Relaxed point defects in Cd4Al6O13 (Iba2)

Each is one defect in a periodic cell, named by the atoms that it adds and removes. Nearby atoms may have rearranged, and its site needn't be the most stable one. Unless it was free, the lattice is the bulk crystal's, which may come from another functional.

Al in place of one O atom (Al25Cd16O51, charge +2, atomic moments summing to 0.6 μB), loosely relaxed in r2SCAN:
92
Lattice="0 0 -10.2198 -10.5243 0 0 -5.2622 9.0387 -2.555" pbc="T T T"
O -13.035 9.019 -11.97
O -10.047 8.642 -11.852
O -15.61 8.831 -11.659
O -5.339 4.971 -11.386
O -10.669 4.002 -11.2
Cd -5.943 3.075 -10.569
Al -14.331 8.431 -10.447
Cd -6.821 6.181 -10.275
Al -3.888 0.912 -10.165
Al -3.857 4.953 -10.162
Cd -11.665 6.024 -10.182
O -9.181 6.356 -10.192
O -14.047 6.759 -10.222
Al -9.382 8.142 -10.154
Al -9.214 4.313 -10.12
Cd -12.047 2.845 -9.984
O -2.204 0.433 -9.781
O -9.2 2.134 -9.826
O -3.83 2.591 -9.769
O -7.504 8.318 -9.809
O -11.168 8.008 -9.322
Al -7.542 2.037 -9.173
O -5.178 8.873 -9.091
O -7.699 4.009 -9.035
O -12.973 4.751 -8.954
O -5.174 4.976 -8.822
O -10.345 4.538 -8.644
Al -1.219 0.463 -8.147
Al -6.611 8.325 -8.124
O -6.371 2.178 -7.875
O -11.734 2.161 -7.766
Al -6.651 4.704 -7.68
Cd -4.079 2.947 -7.617
Cd -3.762 6.274 -7.616
O -6.941 6.646 -7.644
Al -11.85 4.632 -7.51
Cd -9.285 6.21 -7.521
Al -11.634 8.17 -7.458
Cd -9.54 2.806 -7.345
O -11.709 6.449 -7.157
O -13.397 8.485 -6.973
O -8.156 0.578 -6.922
Al -6.275 0.74 -6.931
O -4.274 0.772 -6.895
O -9.89 8.402 -6.713
O -5.276 9.012 -6.585
O -2.848 4.363 -6.489
O -8.163 4.522 -6.526
O -5.522 4.402 -6.289
O -10.786 4.223 -6.072
Al -9.193 0.593 -5.358
O -4.105 6.624 -5.387
Al -14.52 8.38 -5.434
O -6.097 0.932 -5.172
Cd -6.612 6.174 -5.226
Al -4.156 0.925 -5.09
Cd -12.122 2.797 -5.082
Al -4.031 4.577 -5.091
O -9.112 2.306 -4.989
Cd -6.713 2.982 -4.98
Al -9.309 4.51 -4.997
Al -9.461 8.187 -4.982
Cd -11.846 6.157 -4.914
O -9.539 6.435 -4.855
O -3.984 2.644 -4.805
O -7.583 8.298 -4.756
O -2.343 0.524 -4.725
O -11.401 8.325 -4.168
O -7.792 4.63 -3.968
O -5.305 8.942 -4.016
O -13.03 4.685 -3.891
O -5.193 4.875 -3.719
O -10.372 4.281 -3.522
Al -1.416 0.599 -3.068
Al -6.672 8.241 -3.114
O -6.329 2.539 -2.755
O -1.55 2.291 -2.702
Cd -9.065 2.753 -2.613
Cd -3.963 2.934 -2.596
Al -6.606 4.792 -2.585
Cd -3.757 6.238 -2.616
Cd -9.262 6.021 -2.459
O -6.986 6.672 -2.48
Al -11.83 4.245 -2.444
Al -11.618 8.071 -2.395
O -11.566 6.355 -2.179
O -8.336 0.657 -1.919
Al -6.517 1.053 -1.844
O -4.3 0.813 -1.667
O -8.021 4.371 -1.369
O -2.8 4.371 -1.336
Al -9.293 0.469 -0.282

Al in place of one O atom (Al25Cd16O51, charge +4, atomic moments summing to 0.6 μB), loosely relaxed in r2SCAN:
92
Lattice="0 0 -10.2198 -10.5243 0 0 -5.2622 9.0387 -2.555" pbc="T T T"
O -13.491 8.324 -12.38
O -9.796 8.172 -11.911
O -8.214 4.677 -11.511
O -5.494 4.765 -11.19
Al -14.46 8.476 -10.665
Cd -1.997 2.682 -10.603
O -9.014 2.168 -10.285
O -14.366 6.752 -10.348
Al -4.267 0.84 -10.089
Cd -6.53 2.927 -10.146
Al -3.969 4.772 -10.149
Cd -11.876 6.229 -10.145
Cd -6.458 6.362 -10.097
Al -9.442 8.166 -10.101
O -4.149 2.61 -9.873
Al -8.942 4.761 -9.927
O -2.409 0.481 -9.757
O -7.593 8.324 -9.778
O -9.5 6.425 -9.75
O -6.144 0.799 -9.418
O -11.365 8.287 -9.409
Al -10.448 2.313 -9.271
O -10.439 0.324 -9.164
O -5.262 8.978 -9.215
O -12.877 4.639 -9.117
O -10.214 4.037 -8.866
O -7.553 4.488 -8.937
O -4.99 4.922 -8.649
Al -1.43 0.519 -8.129
Al -6.566 8.44 -8.074
O -11.694 2.251 -7.908
O -6.734 6.767 -7.659
Al -6.399 0.916 -7.594
Cd -4.094 2.968 -7.63
Al -11.776 4.395 -7.632
Cd -3.64 6.221 -7.594
Al -11.651 8.184 -7.598
Al -6.464 4.864 -7.531
Cd -9.182 6.261 -7.459
O -11.611 6.385 -7.427
O -8.225 0.682 -7.253
O -6.405 2.657 -7.311
Cd -8.728 2.954 -7.311
O -13.489 8.386 -7.304
O -4.375 0.84 -6.874
O -9.7 8.298 -6.838
O -2.764 4.278 -6.546
O -8.031 4.805 -6.37
O -10.636 4.206 -6.17
O -5.414 4.816 -6.096
Al -9.204 0.646 -5.568
Al -14.469 8.376 -5.649
Cd -11.831 6.192 -5.159
O -14.254 6.702 -5.238
O -8.98 2.323 -5.076
Cd -12.042 2.833 -5.134
Al -4.145 0.94 -5.044
Cd -6.527 2.968 -5.002
Al -3.972 4.664 -5.048
Cd -6.706 6.231 -5.016
Al -9.453 8.176 -5.018
Al -9.261 4.476 -4.93
O -4.144 2.685 -4.784
O -9.478 6.414 -4.776
O -7.61 8.402 -4.764
O -2.302 0.697 -4.743
O -6.136 0.828 -4.29
O -11.394 8.222 -4.252
O -10.536 0.04 -4.111
O -5.307 8.96 -4.085
O -12.977 4.718 -4.038
O -7.729 4.468 -3.847
O -5.097 4.854 -3.544
O -10.348 4.231 -3.391
Al -1.363 0.668 -3.056
Al -6.736 8.383 -3.123
O -1.571 2.372 -2.664
Cd -8.917 2.798 -2.555
Al -11.972 4.43 -2.649
Cd -3.831 6.282 -2.558
Al -6.421 0.873 -2.469
Cd -4.174 2.944 -2.537
Cd -9.241 6.165 -2.525
O -6.771 6.751 -2.532
Al -6.593 4.758 -2.426
Al -11.649 8.072 -2.438
O -8.256 0.586 -2.198
O -6.513 2.63 -2.202
O -11.633 6.279 -2.14
O -4.458 0.819 -1.713
O -2.861 4.427 -1.445
Al -9.139 0.488 -0.58

Al in place of one Cd atom (Al25Cd15O52, charge +1), loosely relaxed in r2SCAN:
92
Lattice="0 0 -10.2198 -10.5243 0 0 -5.2622 9.0387 -2.555" pbc="T T T"
O -13.522 8.44 -12.375
O -9.752 8.293 -11.909
O -5.329 9.018 -11.786
O -10.748 4.276 -11.174
O -5.573 4.741 -11.072
Al -14.5 8.408 -10.705
O -9.211 2.294 -10.379
Al -6.188 3.157 -10.279
O -14.286 6.71 -10.342
Cd -12.017 2.816 -10.165
Al -9.218 4.16 -10.164
Al -4.217 0.914 -10.134
Al -3.934 4.831 -10.101
Cd -11.695 6.125 -10.12
Cd -6.955 6.229 -10.116
Al -9.402 8.189 -10.099
O -4.425 2.676 -9.888
O -2.368 0.706 -9.848
O -9.334 6.445 -9.819
O -7.566 8.444 -9.835
O -6.187 0.912 -9.427
O -11.368 8.282 -9.373
O -7.431 3.979 -9.183
O -5.255 9.026 -9.222
O -12.914 4.657 -9
O -10.21 4.201 -8.619
O -4.992 4.855 -8.591
Al -1.345 0.652 -8.136
Al -6.589 8.38 -8.143
O -1.522 2.34 -7.762
O -6.852 6.666 -7.813
Al -6.399 0.92 -7.591
Cd -8.895 2.779 -7.624
Cd -3.977 2.927 -7.592
Al -11.768 4.29 -7.562
Cd -9.289 6.122 -7.571
Al -6.489 4.643 -7.549
Cd -3.623 6.201 -7.545
Al -11.636 8.183 -7.539
O -8.237 0.639 -7.294
O -11.647 6.416 -7.309
O -13.483 8.393 -7.278
O -6.33 2.64 -7.223
O -4.39 0.829 -6.816
O -9.7 8.266 -6.837
O -5.281 8.96 -6.672
O -8.079 4.62 -6.5
O -2.816 4.354 -6.417
O -10.721 4.177 -6.069
O -5.469 4.892 -6.026
Al -9.191 0.618 -5.582
Al -14.466 8.368 -5.582
O -8.989 2.295 -5.152
Cd -6.907 6.225 -5.079
O -14.204 6.705 -5.131
Al -4.111 0.905 -5.003
Cd -12.097 2.815 -5.028
Cd -6.472 2.917 -5.022
Al -9.228 4.248 -5.01
Al -3.97 4.736 -4.966
Cd -11.742 6.084 -5.035
Al -9.415 8.151 -5.014
O -9.357 6.391 -4.771
O -2.286 0.628 -4.722
O -4.126 2.648 -4.718
O -7.584 8.396 -4.719
O -6.138 0.839 -4.166
O -11.353 8.215 -4.237
O -5.295 8.992 -4.122
O -7.649 4.32 -3.864
O -12.937 4.653 -3.856
O -10.296 4.181 -3.505
O -5.04 4.849 -3.422
Al -1.321 0.606 -3.022
Al -6.634 8.433 -3.012
O -1.507 2.292 -2.609
O -6.846 6.753 -2.583
Cd -8.904 2.794 -2.499
Cd -4.034 2.916 -2.482
Cd -9.381 6.114 -2.472
Cd -14.101 6.242 -2.522
Al -6.413 0.855 -2.353
Al -11.809 4.248 -2.438
Al -6.585 4.901 -2.441
Al -11.681 8.199 -2.424
O -8.254 0.594 -2.172
O -11.704 6.45 -2.161
O -4.412 0.801 -1.732
O -6.464 2.509 -1.724
O -2.857 4.318 -1.304
O -8.119 4.715 -1.335
Al -9.235 0.613 -0.512
